Relaxed structures from a DFT study of Al substituting for Ti at the (113) twin boundary in C54 TiSi2

They can include metastable forms and reference structures, such as a clean host or a free molecule. Learned potentials proposed many of the starting structures, and made any amorphous part.

A slab (AlSi96Ti47), relaxed in r2SCAN with the first 20 atoms held:
144
Lattice="9.5151 0 0 3.6002 7.5218 0 0 0 40.75" pbc="T T F"
Si 5.832 3.123 18.405
Si 10.589 3.123 18.405
Si 4.633 6.003 18.535
Si 9.391 6.003 18.535
Ti 3.577 1.875 18.972
Ti 8.335 1.875 18.972
Si 1.158 0.936 19.682
Si 5.915 0.936 19.682
Ti 2.395 4.929 19.682
Ti 7.152 4.929 19.682
Si 4.847 6.037 20.796
Si 9.605 6.037 20.796
Si 2.337 2.722 20.983
Si 7.095 2.722 20.983
Si 7.171 7.128 21.169
Si 11.928 7.128 21.169
Ti 4.743 3.61 21.492
Ti 9.501 3.61 21.492
Ti 1.103 0.764 22.145
Ti 5.861 0.764 22.145
Si 3.619 1.437 6.501
Si 8.378 1.437 6.501
Si 5.987 4.773 6.723
Si 10.745 4.773 6.723
Si 1.206 0.368 7.071
Si 5.964 0.367 7.071
Ti 3.626 3.852 7.304
Ti 8.384 3.852 7.304
Si 5.995 2.651 7.944
Si 10.753 2.651 7.944
Ti 7.216 6.764 7.854
Ti 11.974 6.764 7.853
Si 4.798 5.71 8.593
Si 9.556 5.71 8.593
Si 3.583 1.588 8.893
Si 8.34 1.588 8.893
Si 2.405 4.486 9.41
Si 7.162 4.486 9.41
Ti 1.213 0.486 9.661
Ti 5.97 0.486 9.661
Ti 4.812 3.352 10.214
Ti 9.569 3.352 10.214
Si 7.216 6.819 10.404
Si 11.974 6.819 10.404
Si 2.438 2.229 11.026
Si 7.196 2.229 11.027
Si 4.761 5.722 11.157
Si 9.518 5.722 11.157
Si 4.737 1.111 11.78
Si 9.494 1.111 11.78
Ti 2.407 4.582 11.96
Ti 7.164 4.582 11.96
Ti 5.988 7.486 12.543
Ti 10.746 7.486 12.543
Si 4.803 3.428 12.766
Si 9.56 3.428 12.766
Si 3.641 6.333 13.338
Si 8.399 6.333 13.338
Si 2.361 2.324 13.533
Si 7.119 2.324 13.534
Si 5.946 5.222 14.09
Si 10.703 5.222 14.09
Ti 4.767 1.168 14.316
Ti 9.525 1.168 14.316
Ti 3.588 4.081 14.92
Ti 8.346 4.081 14.92
Si 2.418 0.013 15.095
Si 7.175 0.013 15.095
Si 5.989 2.917 15.717
Si 10.747 2.917 15.717
Si 3.559 6.45 15.858
Si 8.316 6.45 15.858
Si 3.535 1.815 16.439
Si 8.292 1.815 16.439
Ti 5.987 5.264 16.628
Ti 10.745 5.264 16.628
Ti 1.187 0.714 17.243
Ti 5.945 0.714 17.244
Si 3.605 4.074 17.487
Si 8.362 4.074 17.487
Si 7.144 7.067 18.029
Si 11.901 7.067 18.029
Si 2.361 4.874 22.314
Si 7.117 4.874 22.313
Si 3.531 1.903 22.948
Si 8.289 1.903 22.946
Si 4.799 5.928 23.193
Si 9.555 5.93 23.191
Si 5.938 3.078 23.691
Si 10.696 3.076 23.689
Ti 7.15 7.059 23.85
Ti 11.908 7.059 23.85
Ti 3.538 4.166 24.489
Ti 8.296 4.168 24.485
Si 1.137 0.722 24.682
Si 5.894 0.723 24.68
Si 5.937 5.322 25.299
Si 10.694 5.323 25.292
Si 3.592 1.813 25.458
Si 8.348 1.817 25.453
Si 3.603 6.433 26.022
Si 8.363 6.435 26.025
Ti 5.948 2.955 26.242
Ti 10.704 2.957 26.237
Ti 2.356 0.062 26.831
Ti 7.112 0.069 26.821
Si 3.545 4.114 27.029
Si 8.291 4.118 27.021
Si 4.715 1.212 27.626
Si 9.47 1.211 27.612
Si 5.963 5.226 27.779
Si 10.717 5.237 27.763
Si 2.413 2.307 28.38
Si 7.169 2.313 28.391
Ti 3.594 6.381 28.554
Ti 8.342 6.381 28.567
Ti 9.523 3.47 29.145
Ti 4.756 3.464 29.18
Si 5.961 7.51 29.4
Si 10.707 7.505 29.381
Si 2.338 4.618 29.868
Si 7.112 4.606 29.895
Si 9.544 1.088 30.123
Si 4.804 1.077 30.155
Si 4.755 5.75 30.723
Si 9.532 5.747 30.718
Ti 2.447 2.25 30.946
Ti 7.186 2.244 30.963
Ti 7.105 6.92 31.641
Ti 11.856 6.926 31.59
Si 9.563 3.439 31.66
Si 4.779 3.425 31.759
Si 2.565 4.497 32.233
Si 1.048 0.472 32.279
Si 5.866 0.467 32.343
Si 7.27 4.453 32.279
Si 3.842 1.747 33.233
Si 8.592 1.864 33.261
Ti 4.75 5.642 33.253
Ti 9.513 5.579 33.256
Al 1.458 2.833 33.723
Ti 6.181 2.804 33.785
Si 7.074 5.516 34.285
Si 11.856 5.572 34.267

A slab (AlSi96Ti47), relaxed in r2SCAN with the first 20 atoms held:
144
Lattice="9.5151 0 0 3.6002 7.5218 0 0 0 40.75" pbc="T T F"
Si 5.832 3.123 18.405
Si 10.589 3.123 18.405
Si 4.633 6.003 18.535
Si 9.391 6.003 18.535
Ti 3.577 1.875 18.972
Ti 8.335 1.875 18.972
Si 1.158 0.936 19.682
Si 5.915 0.936 19.682
Ti 2.395 4.929 19.682
Ti 7.152 4.929 19.682
Si 4.847 6.037 20.796
Si 9.605 6.037 20.796
Si 2.337 2.722 20.983
Si 7.095 2.722 20.983
Si 7.171 7.128 21.169
Si 11.928 7.128 21.169
Ti 4.743 3.61 21.492
Ti 9.501 3.61 21.492
Ti 1.103 0.764 22.145
Ti 5.861 0.764 22.145
Si 3.618 1.438 6.502
Si 8.382 1.437 6.501
Si 5.987 4.774 6.723
Si 10.744 4.775 6.723
Si 1.208 0.369 7.071
Si 5.965 0.37 7.071
Ti 3.626 3.853 7.303
Ti 8.384 3.853 7.303
Si 5.995 2.653 7.945
Si 10.751 2.653 7.944
Ti 7.217 6.765 7.854
Ti 11.974 6.765 7.854
Si 4.798 5.711 8.593
Si 9.556 5.711 8.593
Si 3.584 1.588 8.895
Si 8.34 1.59 8.893
Si 2.405 4.487 9.411
Si 7.162 4.487 9.411
Ti 1.213 0.487 9.662
Ti 5.971 0.486 9.662
Ti 4.812 3.353 10.215
Ti 9.57 3.353 10.215
Si 7.217 6.821 10.404
Si 11.975 6.82 10.404
Si 2.438 2.23 11.027
Si 7.196 2.23 11.027
Si 4.761 5.723 11.157
Si 9.518 5.723 11.157
Si 4.737 1.112 11.78
Si 9.494 1.112 11.78
Ti 2.407 4.583 11.96
Ti 7.165 4.583 11.96
Ti 5.988 7.487 12.544
Ti 10.746 7.487 12.544
Si 4.803 3.428 12.766
Si 9.561 3.428 12.766
Si 3.641 6.334 13.338
Si 8.399 6.334 13.338
Si 2.362 2.324 13.534
Si 7.119 2.324 13.534
Si 5.946 5.223 14.091
Si 10.704 5.223 14.091
Ti 4.768 1.169 14.316
Ti 9.525 1.169 14.316
Ti 3.588 4.081 14.921
Ti 8.346 4.081 14.921
Si 2.418 0.014 15.095
Si 7.176 0.014 15.095
Si 5.989 2.917 15.717
Si 10.747 2.917 15.718
Si 3.559 6.45 15.859
Si 8.317 6.45 15.858
Si 3.535 1.816 16.439
Si 8.293 1.815 16.44
Ti 5.987 5.264 16.628
Ti 10.745 5.264 16.628
Ti 1.188 0.714 17.244
Ti 5.945 0.714 17.243
Si 3.605 4.074 17.487
Si 8.363 4.074 17.488
Si 7.144 7.067 18.029
Si 11.901 7.067 18.029
Si 2.36 4.874 22.314
Si 7.117 4.874 22.314
Si 3.531 1.901 22.944
Si 8.289 1.903 22.945
Si 4.796 5.93 23.192
Si 9.555 5.928 23.191
Si 5.937 3.077 23.691
Si 10.694 3.079 23.69
Ti 11.906 7.061 23.85
Ti 7.148 7.059 23.85
Ti 3.537 4.168 24.489
Ti 8.293 4.168 24.49
Si 1.135 0.722 24.682
Si 5.894 0.723 24.679
Si 5.934 5.324 25.295
Si 10.692 5.323 25.292
Si 3.586 1.815 25.453
Si 8.348 1.815 25.451
Si 3.603 6.435 26.025
Si 8.365 6.433 26.025
Ti 5.945 2.958 26.238
Ti 10.703 2.957 26.238
Ti 2.355 0.064 26.826
Ti 7.113 0.068 26.819
Si 3.537 4.113 27.026
Si 8.297 4.116 27.024
Si 4.707 1.211 27.607
Si 9.466 1.209 27.614
Si 5.952 5.235 27.771
Si 10.716 5.235 27.766
Si 2.416 2.302 28.38
Si 7.172 2.297 28.386
Ti 3.577 6.376 28.569
Ti 8.343 6.38 28.575
Ti 4.76 3.463 29.157
Ti 9.524 3.458 29.151
Si 5.947 7.499 29.392
Si 10.694 7.513 29.384
Si 7.13 4.575 29.842
Si 2.328 4.613 29.884
Si 4.784 1.076 30.12
Si 9.551 1.073 30.13
Si 4.76 5.732 30.716
Si 9.582 5.693 30.67
Ti 2.403 2.243 30.949
Ti 7.181 2.217 30.972
Ti 7.084 6.915 31.63
Ti 11.871 6.879 31.575
Si 9.557 3.348 31.665
Si 4.799 3.393 31.72
Si 2.658 4.413 32.228
Si 7.079 4.447 32.206
Si 1.037 0.516 32.309
Si 5.733 0.525 32.319
Al 9.404 5.571 33.245
Ti 4.702 5.682 33.239
Si 3.816 1.798 33.253
Si 8.602 1.808 33.261
Ti 6.214 2.723 33.731
Ti 1.42 2.824 33.714
Si 11.712 5.405 34.236
Si 7.051 5.39 34.294
